Relaxed point defects in In2ZrSe3 (P21/m)

Each is one defect in a periodic cell, named by the atoms that it adds and removes. Nearby atoms may have rearranged, and its site needn't be the most stable one. Unless it was free, the lattice is the bulk crystal's, which may come from another functional.

One Se vacancy (In16Se23Zr8, charge +2), loosely relaxed in r2SCAN+rVV10:
47
Lattice="-7.5924 0 -9.1963 9.1675 -7.7093 -0.0122 -9.1675 -7.7093 0.0122" pbc="T T T"
Se -10.52 -10.625 -9.179
Se -10.523 -2.866 -9.183
Se -1.189 -6.745 -9.078
Zr -11.601 -8.664 -7.657
Zr -11.604 -4.832 -7.657
Zr -2.472 -8.729 -7.541
Zr -2.475 -4.766 -7.542
In -7.888 -10.586 -7.4
In -7.899 -2.914 -7.416
In -7.74 -6.743 -7.335
In 1.563 -6.74 -7.334
Se -3.654 -10.636 -6.157
Se -12.75 -6.746 -6.194
Se -3.658 -2.855 -6.158
Se -3.556 -6.745 -6.106
Se -9.524 -8.677 -6.018
Se -0.317 -8.652 -6.031
Se -9.53 -4.816 -6.016
Se -0.323 -4.84 -6.03
In -5.839 -12.496 -5.255
In 3.32 -8.698 -5.282
In -6.02 -8.682 -5.074
In -6.031 -4.801 -5.068
In -1.556 -10.557 -4.185
In -1.565 -2.93 -4.192
In -10.788 -6.754 -4.058
In -1.539 -6.756 -4.038
Se -7.267 -10.742 -3.223
Se 1.894 -10.461 -3.23
Se -7.266 -6.747 -3.199
Se -4.019 -12.576 -3.075
Se 5.125 -8.62 -3.093
Se -3.995 -8.7 -3.04
Se -3.994 -4.788 -3.046
In 0.277 -12.518 -1.847
In -8.881 -8.693 -1.83
Zr -5.19 -10.631 -1.606
Zr 3.973 -10.573 -1.618
Zr -5.139 -6.74 -1.612
In -0.207 -4.478 -1.599
In -0.167 -9.023 -1.545
Zr 4.406 -6.742 -1.381
Se 2.893 -12.516 -0.064
Se -6.268 -8.685 -0.057
Se 2.951 -8.57 -0.076
Se 2.946 -4.923 -0.077
Se -2.892 -6.745 0.003

One Zr vacancy (In16Se24Zr7, charge -4), relaxed in r2SCAN+rVV10:
47
Lattice="-7.5924 0 -9.1963 9.1675 -7.7093 -0.0122 -9.1675 -7.7093 0.0122" pbc="T T T"
Se -10.479 -10.601 -9.175
Se -10.476 -2.893 -9.181
Se -10.475 -6.747 -9.132
Zr -2.505 -8.605 -7.775
Zr -2.503 -4.9 -7.773
Zr -11.636 -8.713 -7.627
Zr -11.638 -4.786 -7.63
In 1.091 -6.742 -7.487
In -7.731 -10.652 -7.223
In -7.866 -6.744 -7.213
In -7.732 -2.837 -7.238
Se -3.571 -10.58 -6.19
Se -12.803 -6.744 -6.164
Se -3.57 -6.75 -6.181
Se -3.571 -2.912 -6.188
Se -0.406 -8.71 -6.058
Se -0.409 -4.782 -6.051
Se -9.556 -8.683 -5.979
Se -9.555 -4.809 -5.985
In -5.848 -8.683 -5.158
In -5.848 -4.797 -5.162
In 3.147 -8.66 -5.071
In -6.018 -12.534 -5.049
In -1.281 -6.748 -4.105
In -1.81 -10.662 -3.954
In -1.81 -2.833 -3.946
In -11.175 -6.752 -3.83
Se 1.858 -6.748 -3.394
Se -7.249 -10.579 -3.159
Se 1.921 -10.625 -3.175
Se -7.203 -6.748 -3.193
Se -3.996 -12.445 -3.088
Se 5.166 -8.76 -3.105
Se -3.951 -8.646 -3.045
Se -3.952 -4.847 -3.047
In 0.125 -12.548 -2.012
In -9.031 -8.659 -1.982
In 0.497 -8.583 -1.745
In 0.503 -4.914 -1.737
Zr -5.111 -10.669 -1.585
Zr 4.055 -10.534 -1.596
Zr -5.092 -6.746 -1.558
Se 2.929 -12.565 -0.047
Se 2.885 -8.799 -0.019
Se -6.238 -8.638 -0.033
Se 6.318 -6.748 -0.023
Se 2.889 -4.695 -0.017

One In vacancy (In15Se24Zr8, charge -1), relaxed in r2SCAN+rVV10:
47
Lattice="-7.5924 0 -9.1963 9.1675 -7.7093 -0.0122 -9.1675 -7.7093 0.0122" pbc="T T T"
Se -10.482 -10.586 -9.168
Se -10.514 -6.744 -9.163
Se -10.483 -2.898 -9.168
Zr -11.638 -8.681 -7.622
Zr -2.365 -8.668 -7.605
Zr -11.637 -4.81 -7.622
Zr -2.37 -4.824 -7.606
In -7.781 -10.639 -7.321
In -7.77 -6.746 -7.338
In -7.783 -2.85 -7.326
Se -3.61 -10.589 -6.173
Se -3.589 -6.744 -6.176
Se -3.612 -2.898 -6.174
Se -12.776 -6.741 -6.145
Se -9.518 -8.656 -6.014
Se -0.324 -8.653 -5.995
Se -9.517 -4.833 -6.015
Se -0.326 -4.837 -6.001
In -6.045 -12.559 -5.114
In -5.942 -8.669 -5.104
In 3.117 -8.628 -5.133
In -5.945 -4.812 -5.103
In -1.565 -10.568 -4.186
In -1.571 -2.927 -4.189
In -10.825 -6.745 -4.077
In -1.565 -6.745 -4.145
Se -7.244 -10.585 -3.174
Se 1.922 -10.607 -3.188
Se -7.242 -6.742 -3.2
Se 1.881 -6.742 -3.178
Se 5.145 -8.659 -3.056
Se -4.018 -12.535 -3.047
Se -3.974 -8.674 -3.03
Se -3.974 -4.811 -3.033
In 0.164 -12.531 -1.868
In -9.016 -8.666 -1.874
In 0.183 -8.695 -1.833
In 0.184 -4.788 -1.833
Zr -5.134 -10.619 -1.577
Zr 4.033 -10.575 -1.589
Zr -5.145 -6.738 -1.585
Zr 3.991 -6.737 -1.555
Se 2.9 -12.525 -0.034
Se -6.265 -8.671 -0.026
Se 2.917 -8.678 -0.018
Se 6.248 -6.741 -0.01
Se 2.911 -4.807 -0.015

One interstitial Se atom (In16Se25Zr8, charge -2), loosely relaxed in r2SCAN+rVV10:
49
Lattice="-7.5924 0 -9.1963 9.1675 -7.7093 -0.0122 -9.1675 -7.7093 0.0122" pbc="T T T"
Se -4.692 -8.675 -9.179
Se -10.535 -2.863 -9.186
Se -13.675 -8.674 -9.104
Se -8.353 -8.66 -8.754
Zr -11.015 -8.665 -7.794
Zr -2.461 -8.671 -7.687
Zr -11.699 -4.812 -7.61
Zr -2.53 -4.834 -7.614
In 1.355 -6.78 -7.379
In -7.798 -2.852 -7.364
In -7.454 -10.557 -6.923
In -7.461 -6.778 -6.908
Se -3.431 -2.772 -6.259
Se -3.643 -10.58 -6.156
Se -12.604 -6.861 -6.244
Se -3.644 -6.769 -6.145
Se -9.513 -4.796 -6.096
Se -0.344 -4.832 -6.094
Se -0.366 -8.678 -6.012
Se -9.474 -8.672 -5.606
In 3.327 -8.666 -5.229
In -6.078 -12.731 -5.072
In -6.064 -4.603 -5.081
In -5.875 -8.668 -5.008
In -1.672 -10.729 -4.156
In -1.662 -6.633 -4.159
In -10.873 -6.546 -4.062
In -1.704 -3.091 -4.071
Se -7.272 -10.624 -3.194
Se -7.274 -6.722 -3.197
Se -4.105 -12.538 -3.076
Se 1.854 -10.552 -3.128
Se 5.182 -8.669 -3.075
Se 1.849 -6.796 -3.122
Se -4.101 -4.814 -3.08
Se -4.009 -8.672 -2.971
In -0.243 -8.68 -2.354
In -9.221 -8.675 -2.253
In 0.179 -12.528 -1.774
In 0.18 -4.817 -1.769
Zr 3.987 -10.579 -1.589
Zr 3.98 -6.762 -1.582
Zr -5.224 -10.606 -1.51
Zr -5.23 -6.734 -1.508
Se -2.973 -10.87 -0.128
Se -2.972 -6.469 -0.142
Se 2.825 -12.472 -0.018
Se 6.228 -6.771 -0.01
Se 2.83 -4.87 -0.013

One interstitial Se atom (In16Se25Zr8, charge -1, atomic moments summing to 0.7 μB), loosely relaxed in r2SCAN+rVV10:
49
Lattice="-7.5924 0 -9.1963 9.1675 -7.7093 -0.0122 -9.1675 -7.7093 0.0122" pbc="T T T"
Se -4.693 -8.676 -9.182
Se -1.364 -6.764 -9.191
Se -10.539 -2.869 -9.171
Se -13.667 -8.673 -9.128
Se -8.297 -8.663 -8.803
Zr -11.035 -8.665 -7.828
Zr -2.456 -8.667 -7.664
Zr -11.706 -4.824 -7.604
Zr -2.538 -4.824 -7.612
In 1.361 -6.748 -7.36
In -7.796 -2.886 -7.344
In -7.503 -10.571 -6.915
In -7.505 -6.771 -6.898
Se -12.615 -6.878 -6.252
Se -3.439 -2.759 -6.269
Se -3.636 -10.576 -6.135
Se -3.638 -6.769 -6.122
Se -0.352 -8.675 -6.017
Se -9.54 -4.787 -6.022
Se -0.373 -4.842 -6.025
Se -9.476 -8.673 -5.67
In 3.322 -8.669 -5.234
In -6.064 -12.704 -5.076
In -6.052 -4.634 -5.079
In -5.907 -8.674 -5.031
In -1.656 -6.686 -4.151
In -1.666 -10.669 -4.147
In -10.897 -6.591 -4.06
In -1.73 -3.045 -4.068
Se -7.264 -10.616 -3.206
Se -7.265 -6.732 -3.21
Se -4.081 -12.546 -3.083
Se 1.852 -10.555 -3.133
Se 5.175 -8.667 -3.064
Se 1.851 -6.79 -3.127
Se -4.077 -4.803 -3.085
Se -4.028 -8.672 -3.005
In -0.169 -8.676 -2.352
In -9.215 -8.676 -2.204
In 0.17 -12.552 -1.82
In 0.168 -4.795 -1.812
Zr 3.994 -10.572 -1.571
Zr 3.989 -6.766 -1.56
Zr -5.215 -10.608 -1.527
Zr -5.22 -6.732 -1.526
Se -2.96 -10.882 -0.125
Se -2.957 -6.458 -0.141
Se 2.824 -12.476 -0.021
Se 2.825 -4.863 -0.013

One interstitial Zr atom (In16Se24Zr9, charge +4), loosely relaxed in r2SCAN+rVV10:
49
Lattice="-7.5924 0 -9.1963 9.1675 -7.7093 -0.0122 -9.1675 -7.7093 0.0122" pbc="T T T"
Se -1.37 -6.732 -9.152
Se -10.478 -2.896 -9.172
Se -10.51 -10.607 -9.098
Se -10.536 -6.762 -9.14
In -7.585 -10.562 -8.373
Zr -2.416 -8.7 -7.621
Zr -11.744 -8.63 -7.637
Zr -2.574 -4.872 -7.642
Zr -11.585 -4.802 -7.606
In 1.419 -6.876 -7.522
In -7.746 -6.605 -7.499
In -7.805 -2.895 -7.348
Se -3.567 -10.601 -6.109
Se -9.495 -8.54 -6.088
Se -3.65 -6.8 -6.123
Se -12.811 -6.702 -6.109
Se -0.329 -4.958 -6.091
Se -3.628 -2.89 -6.139
Se -0.333 -8.663 -6.009
Se -9.504 -4.831 -5.986
Zr -8.295 -10.605 -5.235
In -5.734 -12.491 -5.134
In -5.741 -8.705 -5.124
In 3.157 -8.62 -5.14
In -6.002 -4.866 -5.13
In -1.527 -10.599 -4.118
In -1.616 -6.822 -4.049
In -10.779 -6.685 -4.035
In -1.999 -2.895 -3.886
Se 1.983 -10.606 -3.271
Se -7.263 -6.777 -3.177
Se 1.895 -6.717 -3.181
Se 5.193 -8.669 -3.054
Se -3.991 -12.522 -2.997
Se -3.984 -8.689 -3.002
Se -3.976 -4.828 -3.036
Se -7.337 -10.606 -2.885
In 0.311 -12.471 -1.937
In 0.313 -8.739 -1.942
Zr 4.025 -10.596 -1.557
In -9.095 -8.531 -1.625
Zr 3.986 -6.78 -1.567
Zr -5.179 -6.725 -1.556
In 0.068 -4.965 -1.628
Zr -5.042 -10.596 -1.466
Se 2.9 -12.504 -0.015
Se -6.306 -8.676 -0.002
Se 2.897 -8.706 -0.005
Se 2.871 -4.82 -0.02

One interstitial In atom (In17Se24Zr8, charge +3), loosely relaxed in r2SCAN+rVV10:
49
Lattice="-7.5924 0 -9.1963 9.1675 -7.7093 -0.0122 -9.1675 -7.7093 0.0122" pbc="T T T"
Se -10.567 -6.78 -9.178
Se -1.34 -6.728 -9.18
Se -10.493 -2.904 -9.185
In -8.184 -8.687 -8.849
Zr -11.642 -4.811 -7.663
Zr -2.473 -4.811 -7.671
Zr -11.79 -8.684 -7.645
Zr -2.388 -8.686 -7.631
In 1.336 -6.748 -7.364
In -7.834 -2.882 -7.351
In -7.636 -6.637 -6.562
In -7.633 -10.699 -6.543
Se -3.636 -10.595 -6.182
Se -12.839 -6.718 -6.151
Se -3.631 -6.75 -6.193
Se -3.679 -2.915 -6.151
Se -9.667 -8.666 -6.004
Se -0.355 -8.669 -5.995
Se -0.415 -4.834 -5.96
Se -9.584 -4.803 -5.95
In 3.211 -8.668 -5.183
In -5.773 -12.637 -5.124
In -5.732 -8.665 -5.091
In -5.775 -4.703 -5.132
In -1.738 -10.684 -4.091
In -1.736 -6.661 -4.092
In -10.883 -6.795 -4.027
In -1.711 -2.845 -4.041
Se 1.963 -10.655 -3.283
Se -7.267 -10.583 -3.274
Se -7.265 -6.764 -3.28
Se 1.959 -6.687 -3.286
Se 5.165 -8.674 -3.055
Se -3.967 -12.512 -3.037
Se -3.952 -8.677 -3.045
Se -3.969 -4.826 -3.043
In 0.149 -8.673 -2.637
In 0.193 -12.556 -1.92
In -9.007 -8.673 -1.879
In 0.193 -4.792 -1.904
Zr -5.237 -10.598 -1.614
Zr 4.019 -10.565 -1.563
Zr 4.015 -6.775 -1.567
Zr -5.233 -6.739 -1.618
Se 2.886 -12.537 -0.064
Se -6.36 -8.668 -0.079
Se 2.913 -8.671 -0.05
Se 2.887 -4.812 -0.062
Se -2.966 -10.566 0.003

One interstitial In atom (In17Se24Zr8, charge +1), loosely relaxed in r2SCAN+rVV10:
49
Lattice="-7.5924 0 -9.1963 9.1675 -7.7093 -0.0122 -9.1675 -7.7093 0.0122" pbc="T T T"
Se -10.555 -10.593 -9.172
Se -10.555 -6.758 -9.156
Se -1.33 -6.725 -9.192
In -8.231 -8.696 -8.987
Zr -2.405 -8.686 -7.65
Zr -11.708 -8.679 -7.573
Zr -11.67 -4.8 -7.642
Zr -2.505 -4.819 -7.65
In 1.34 -6.714 -7.404
In -7.831 -2.915 -7.387
In -7.55 -10.755 -6.83
In -7.574 -6.589 -6.837
Se -3.633 -10.578 -6.168
Se -3.627 -6.77 -6.18
Se -0.307 -8.667 -6.069
Se -12.827 -6.696 -6.14
Se -3.665 -2.935 -6.138
Se -9.581 -4.793 -5.97
Se -0.41 -4.84 -5.986
Se -9.617 -8.671 -5.923
In 3.213 -8.668 -5.168
In -5.869 -12.612 -5.057
In -5.871 -4.728 -5.066
In -5.848 -8.668 -5.038
In -1.73 -10.688 -4.135
In -10.823 -6.763 -4.055
In -1.718 -6.648 -4.146
In -1.648 -2.88 -4.069
Se -7.282 -10.6 -3.201
Se 1.957 -10.621 -3.238
Se -7.281 -6.747 -3.206
Se 1.956 -6.72 -3.249
Se 5.184 -8.673 -3.054
Se -3.974 -12.49 -3.028
Se -3.987 -8.676 -2.991
Se -3.979 -4.846 -3.032
In 0.021 -8.665 -2.689
In 0.177 -12.511 -1.872
In 0.178 -4.838 -1.86
In -8.992 -8.673 -1.839
Zr -5.224 -10.592 -1.559
Zr 4.045 -10.583 -1.569
Zr 4.043 -6.756 -1.574
Zr -5.218 -6.747 -1.566
Se 2.864 -12.513 -0.039
Se -6.328 -8.668 -0.005
Se 2.935 -8.666 -0.049
Se 2.861 -4.835 -0.036
Se -2.89 -2.911 -0.003

One interstitial In atom (In17Se24Zr8, charge +2, atomic moments summing to 0.6 μB), loosely relaxed in r2SCAN+rVV10:
49
Lattice="-7.5924 0 -9.1963 9.1675 -7.7093 -0.0122 -9.1675 -7.7093 0.0122" pbc="T T T"
Se -10.552 -10.578 -9.173
Se -10.54 -6.77 -9.184
Se -1.317 -6.718 -9.184
Se -10.491 -2.917 -9.161
In -8.206 -8.685 -8.963
Zr -2.486 -4.826 -7.652
Zr -11.76 -8.668 -7.62
Zr -2.395 -8.669 -7.636
Zr -11.655 -4.826 -7.642
In 1.346 -6.73 -7.37
In -7.816 -2.902 -7.348
In -7.604 -10.702 -6.702
In -7.617 -6.636 -6.711
Se -3.633 -10.587 -6.185
Se -3.639 -6.76 -6.176
Se -3.659 -2.92 -6.151
Se -12.833 -6.714 -6.132
Se -9.629 -8.674 -6.004
Se -0.339 -8.673 -6.02
Se -9.583 -4.797 -5.953
Se -0.411 -4.832 -5.967
In 3.226 -8.665 -5.17
In -5.837 -12.611 -5.094
In -5.808 -8.665 -5.051
In -5.834 -4.728 -5.099
In -1.751 -10.691 -4.109
In -10.847 -6.79 -4.052
In -1.741 -6.652 -4.115
In -1.677 -2.851 -4.065
Se 1.962 -10.637 -3.256
Se 1.963 -6.706 -3.255
Se -7.27 -10.591 -3.25
Se -7.266 -6.754 -3.248
Se 5.182 -8.668 -3.057
Se -3.976 -12.515 -3.031
Se -3.964 -8.671 -3.019
Se -3.976 -4.835 -3.032
In 0.079 -8.671 -2.69
In 0.182 -12.529 -1.913
In -9.001 -8.672 -1.853
In 0.182 -4.813 -1.902
Zr -5.225 -10.596 -1.586
Zr 4.035 -10.559 -1.558
Zr 4.032 -6.781 -1.551
Zr -5.221 -6.745 -1.583
Se 2.878 -12.517 -0.051
Se -6.354 -8.674 -0.049
Se 2.912 -8.675 -0.026
Se 2.877 -4.823 -0.049

Se in place of one Zr atom (In16Se25Zr7, charge +2), loosely relaxed in r2SCAN+rVV10:
48
Lattice="-7.5924 0 -9.1963 9.1675 -7.7093 -0.0122 -9.1675 -7.7093 0.0122" pbc="T T T"
Se -4.719 -12.52 -9.193
Se -1.317 -6.746 -9.151
Se -10.463 -10.562 -9.131
Se -10.519 -6.749 -9.102
Se -10.466 -2.921 -9.139
Zr -11.623 -8.69 -7.588
Zr -2.383 -8.663 -7.636
Zr -11.625 -4.802 -7.599
Zr -2.375 -4.833 -7.634
In 1.273 -6.745 -7.417
In -7.822 -10.552 -7.077
In -7.829 -2.939 -7.083
In -7.828 -6.749 -7.035
Se -3.668 -10.562 -6.161
Se -3.675 -2.934 -6.158
Se -12.805 -6.74 -6.107
Se -3.58 -6.744 -6.143
Se -0.35 -8.657 -5.911
Se -0.346 -4.836 -5.907
Se -9.634 -8.662 -5.827
Se -9.635 -4.832 -5.838
In -5.879 -12.508 -5.219
In 3.285 -8.681 -5.248
In -5.875 -8.653 -5.142
In -5.877 -4.836 -5.147
In -1.767 -10.602 -4.069
In -1.774 -2.892 -4.061
In -1.734 -6.751 -4.014
In -11.066 -6.752 -3.852
Se 2.001 -10.615 -3.267
Se -7.167 -10.581 -3.243
Se -7.187 -6.748 -3.233
Se 2.01 -6.744 -3.195
Se -3.995 -12.482 -3.056
Se 5.156 -8.718 -3.078
Se -3.971 -8.634 -3.03
Se -3.968 -4.854 -3.043
In 0.182 -12.529 -2.149
In -8.987 -8.669 -2.134
In 0.156 -8.743 -2.104
In 0.146 -4.749 -2.116
Se 3.885 -6.738 -1.657
Zr 4.045 -10.653 -1.539
Zr -5.114 -10.557 -1.522
Zr -5.157 -6.735 -1.508
Se 2.975 -8.652 -0.066
Se 2.975 -4.847 -0.057
Se -6.28 -8.676 0.005

Se in place of one Zr atom (In16Se25Zr7, charge -2), loosely relaxed in r2SCAN+rVV10:
48
Lattice="-7.5924 0 -9.1963 9.1675 -7.7093 -0.0122 -9.1675 -7.7093 0.0122" pbc="T T T"
Se -10.51 -10.605 -9.163
Se -13.829 -8.608 -9.169
Se -10.435 -6.792 -9.069
Se -1.006 -6.793 -9.027
Se -5.177 -4.296 -8.654
Zr -2.609 -4.89 -7.873
Zr -2.417 -8.665 -7.845
Zr -11.6 -8.712 -7.588
Zr -11.595 -4.804 -7.614
In 1.196 -6.763 -7.1
In -7.838 -10.647 -6.992
In -7.846 -6.81 -6.966
In -7.797 -2.943 -6.815
Se -3.634 -6.802 -6.275
Se -3.522 -10.577 -6.198
Se -12.702 -6.767 -6.079
Se -3.531 -2.96 -6.087
Se -0.514 -4.842 -6.023
Se -0.464 -8.705 -5.932
Se -9.621 -8.713 -5.802
Se -9.606 -4.857 -5.81
In 3.362 -8.644 -5.356
In -5.822 -12.633 -5.335
In -5.773 -8.752 -5.248
In -5.788 -4.883 -5.163
In -1.827 -6.868 -4.137
In -1.792 -10.698 -3.935
In -1.924 -2.791 -3.854
Se 2.025 -6.796 -3.654
In -2.09 -14.448 -3.376
Se -3.889 -12.367 -3.259
Se -7.115 -10.64 -3.291
Se 2.055 -10.638 -3.307
Se -7.134 -6.784 -3.206
Se 5.169 -8.781 -3.139
Se -3.979 -8.731 -3.032
Se -3.927 -4.889 -3.039
In 0.153 -4.937 -2.821
In 0.326 -8.611 -2.403
In 0.248 -12.51 -2.167
In -8.948 -8.748 -2.243
Zr 4.036 -10.591 -1.538
Zr -5.058 -6.787 -1.522
Zr -5.214 -10.709 -1.427
Se 3.692 -5.566 -1.021
Se 2.961 -12.595 -0.014
Se 2.933 -8.844 -0.021
Se -2.827 -2.959 -0.002

Se in place of one Zr atom (In16Se25Zr7, charge -4), relaxed in r2SCAN+rVV10:
48
Lattice="-7.5924 0 -9.1963 9.1675 -7.7093 -0.0122 -9.1675 -7.7093 0.0122" pbc="T T T"
Se -10.555 -10.684 -9.186
Se -10.435 -6.781 -9.162
Se -10.38 -2.938 -9.156
Se -4.656 -9.028 -9.092
Se -1.108 -6.839 -9.1
Se -5.05 -3.933 -9.095
Zr -2.764 -5.035 -7.945
Zr -2.394 -8.682 -7.717
Zr -11.608 -8.724 -7.63
Zr -11.569 -4.823 -7.617
In -7.786 -6.766 -7.352
In -7.848 -10.753 -7.253
In 1.17 -6.76 -7.247
In -7.726 -2.816 -7.163
Se -3.52 -10.653 -6.153
Se -3.537 -2.947 -6.205
Se -12.75 -6.771 -6.147
Se -3.507 -6.824 -6.102
Se -0.56 -4.831 -6.114
Se -9.518 -8.688 -6.029
Se -9.495 -4.863 -5.989
Se -0.406 -8.751 -5.928
In -5.852 -8.699 -5.298
In -6.001 -12.568 -5.157
In 3.209 -8.695 -5.106
In -5.88 -4.809 -5.145
In -1.387 -6.746 -4.128
In -1.706 -2.783 -4.069
In -1.732 -10.791 -3.959
In -2.007 -14.441 -3.758
Se 1.837 -6.742 -3.505
Se -7.208 -10.551 -3.309
Se 1.998 -10.633 -3.165
Se -7.161 -6.751 -3.238
Se -4.056 -12.463 -3.087
Se 5.193 -8.742 -3.09
Se -3.91 -8.612 -3.109
Se -3.881 -4.838 -3.086
In -8.98 -8.679 -2.022
In 0.348 -8.603 -1.974
In 0.329 -4.864 -2.019
In 0.237 -12.573 -1.943
Zr -5.05 -10.53 -1.723
Zr 4.184 -10.601 -1.628
Zr -5.054 -6.721 -1.594
Se 2.967 -6.336 -0.187
Se -6.222 -8.527 -0.059
Se 2.986 -12.563 -0.049

Se in place of one In atom (In15Se25Zr8, charge +1), loosely relaxed in r2SCAN+rVV10:
48
Lattice="-7.5924 0 -9.1963 9.1675 -7.7093 -0.0122 -9.1675 -7.7093 0.0122" pbc="T T T"
Se -10.484 -6.74 -9.173
Zr -2.532 -8.63 -7.754
Zr -2.539 -4.86 -7.748
Zr -11.599 -8.679 -7.635
Zr -11.602 -4.815 -7.628
In -7.787 -10.589 -7.523
In -7.778 -2.897 -7.504
In -7.805 -6.739 -7.264
Se 1.2 -6.726 -6.517
Se -12.763 -6.749 -6.152
Se -3.63 -6.746 -6.186
Se -3.499 -10.538 -6.145
Se -0.326 -8.63 -6.09
Se -0.324 -4.847 -6.085
Se -3.49 -2.942 -6.142
Se -9.502 -8.728 -6.009
Se -9.505 -4.757 -6.001
In -5.945 -8.71 -5.166
In -5.935 -4.761 -5.168
In -5.948 -12.516 -5.144
In 3.189 -8.672 -5.138
In -10.732 -6.751 -4.162
In -1.712 -6.752 -4.014
In -1.664 -10.696 -3.924
In -1.672 -2.789 -3.907
Se -7.241 -10.618 -3.221
Se 1.915 -10.591 -3.217
Se -7.2 -6.739 -3.249
Se -3.978 -12.533 -3.059
Se -3.966 -8.666 -3.06
Se 5.191 -8.67 -3.08
Se 1.914 -6.741 -3.142
Se -3.973 -4.817 -3.047
In 0.246 -12.59 -1.851
In 0.182 -4.804 -1.876
In 0.192 -8.682 -1.846
In -8.897 -8.618 -1.84
Zr -5.144 -10.567 -1.612
Zr 4.016 -10.613 -1.617
Zr 4.037 -6.753 -1.614
Zr -5.147 -6.749 -1.585
Se 2.873 -8.683 -0.057
Se 2.884 -4.804 -0.078
Se 2.911 -12.529 -0.043
Se -2.92 -10.609 0
Se -6.263 -8.669 -0.022
Se 6.273 -6.74 -0.042
Se -2.922 -2.886 0.003

Se in place of one In atom (In15Se25Zr8, charge +2, atomic moments summing to 0.7 μB), loosely relaxed in r2SCAN+rVV10:
48
Lattice="-7.5924 0 -9.1963 9.1675 -7.7093 -0.0122 -9.1675 -7.7093 0.0122" pbc="T T T"
Se -10.502 -10.605 -9.18
Se -10.477 -6.742 -9.173
Se -1.317 -6.74 -9.195
Se -10.501 -2.886 -9.181
Zr -2.523 -8.643 -7.759
Zr -2.526 -4.848 -7.753
Zr -11.601 -8.674 -7.654
Zr -11.604 -4.816 -7.654
In -7.778 -10.601 -7.328
In -7.775 -2.88 -7.323
In -7.819 -6.741 -7.069
Se 1.146 -6.737 -6.543
Se -12.784 -6.744 -6.155
Se -3.597 -6.745 -6.151
Se -3.509 -10.55 -6.132
Se -3.506 -2.934 -6.132
Se -9.573 -8.734 -5.95
Se -0.363 -8.603 -6.024
Se -0.359 -4.879 -6.02
Se -9.573 -4.751 -5.953
In -5.909 -12.555 -5.189
In -5.842 -8.71 -5.233
In 3.245 -8.633 -5.199
In -5.838 -4.767 -5.239
In -10.839 -6.743 -4.123
In -1.769 -10.669 -3.859
In -1.786 -6.749 -3.906
In -1.777 -2.823 -3.852
Se -7.171 -10.61 -3.266
Se 1.993 -10.589 -3.277
Se -7.128 -6.741 -3.289
Se -3.972 -12.524 -3.079
Se -3.978 -8.659 -3.069
Se 5.195 -8.674 -3.096
Se 1.979 -6.744 -3.136
Se -3.981 -4.829 -3.066
In 0.258 -12.568 -2.063
In -8.909 -8.63 -2.069
In 0.216 -8.698 -2.019
In 0.212 -4.792 -2.035
Zr -5.144 -10.573 -1.583
Zr 4.021 -10.618 -1.597
Zr 4.069 -6.745 -1.592
Zr -5.157 -6.746 -1.531
Se 2.879 -8.675 -0.075
Se 2.882 -4.813 -0.076
Se 2.891 -12.518 -0.044
Se -6.279 -8.681 -0.028

Zr in place of one Se atom (In16Se23Zr9, charge +2), relaxed in r2SCAN+rVV10:
48
Lattice="-7.5924 0 -9.1963 9.1675 -7.7093 -0.0122 -9.1675 -7.7093 0.0122" pbc="T T T"
Se -10.452 -6.651 -9.188
Se -1.32 -6.701 -9.157
Se -4.701 -4.717 -9.183
Se -4.592 -8.616 -9.075
Zr -11.435 -8.592 -7.654
In -7.883 -3.061 -7.749
Zr -11.608 -4.745 -7.597
Zr -2.395 -4.714 -7.558
In -7.657 -10.499 -7.511
Zr -2.419 -8.627 -7.508
In -7.671 -14.006 -7.426
In -7.747 -6.671 -7.387
In -5.732 -0.917 -6.461
Se -12.746 -6.715 -6.203
Se -3.551 -10.542 -6.107
Se -3.569 -2.786 -6.135
Se -9.389 -8.622 -6.042
Se -0.064 -8.568 -6.014
Se -3.488 -6.702 -6.034
Se -9.525 -4.755 -5.978
Se -0.39 -4.675 -5.891
In -5.937 -8.729 -5.098
In -6.076 -4.768 -5.043
In 2.757 -5.393 -4.424
In -1.514 -6.783 -4.08
In -10.748 -6.742 -4.13
In -1.61 -10.602 -3.95
In -1.594 -2.793 -4.028
Zr 1.551 -8.202 -3.883
Se -7.209 -10.671 -3.255
Se 4.259 -8.456 -3.302
Se -7.256 -6.742 -3.154
Se -4.036 -12.54 -3.053
Se 1.687 -10.658 -3.018
Se -3.939 -8.606 -3.019
Se -3.987 -4.678 -3.04
In 0.658 -5.329 -1.881
In -9.002 -8.784 -1.848
In 0.079 -12.704 -1.596
Zr -5.096 -10.54 -1.578
Zr -5.121 -6.667 -1.597
Zr 3.988 -10.557 -1.545
Zr 4.082 -6.639 -1.385
In 0.216 -8.496 -1.014
Se -6.189 -8.617 -0.052
Se 2.896 -12.45 -0.028
Se -2.857 -10.593 -0.003
Se -2.92 -2.775 -0.001

Zr in place of one Se atom (In16Se23Zr9, charge +4), relaxed in r2SCAN+rVV10:
48
Lattice="-7.5924 0 -9.1963 9.1675 -7.7093 -0.0122 -9.1675 -7.7093 0.0122" pbc="T T T"
Se -4.638 -4.771 -9.183
Se -10.517 -2.763 -9.187
Se -4.628 -8.541 -9.087
Se -1.246 -6.718 -9.141
Zr -11.379 -8.585 -7.627
Zr -11.601 -4.733 -7.595
Zr -2.365 -4.74 -7.55
In -7.873 -2.993 -7.633
Zr -2.46 -8.618 -7.518
In 1.416 -6.393 -7.461
In -7.644 -6.687 -7.408
In -7.476 -10.46 -7.239
In -5.585 -0.893 -6.572
Se -12.674 -6.72 -6.179
Se -3.535 -2.791 -6.177
Se -3.587 -10.546 -6.145
Se -3.525 -6.652 -6.078
Se -9.375 -8.602 -6.003
Se -9.485 -4.755 -6.02
Se -0.297 -4.655 -5.953
Se -0.055 -8.558 -5.896
In -5.941 -8.671 -5.012
In -6.136 -4.651 -4.993
In -6.318 -13.118 -4.381
In -1.565 -10.639 -4.134
In -10.645 -6.734 -4.111
In -1.555 -6.51 -4.136
Zr 1.918 -8.339 -4.048
In -1.558 -2.745 -4.024
Se 4.488 -8.493 -3.317
Se -7.297 -10.788 -3.151
Se -7.276 -6.723 -3.182
Se -3.981 -12.504 -3.02
Se -3.961 -8.612 -2.953
Se -4.052 -4.64 -3.032
Se 1.621 -10.594 -2.902
In -8.983 -8.768 -1.775
In 0.78 -5.679 -1.807
Zr -5.146 -10.596 -1.565
In -1.11 -8.601 -1.586
Zr -5.172 -6.612 -1.613
In 0.036 -12.756 -1.509
Zr 3.963 -10.529 -1.507
Zr 4.211 -6.673 -1.385
Se 2.893 -12.441 -0.008
Se -2.841 -10.579 -0.022
Se -6.221 -8.599 -0.02
Se -2.877 -6.631 -0.019
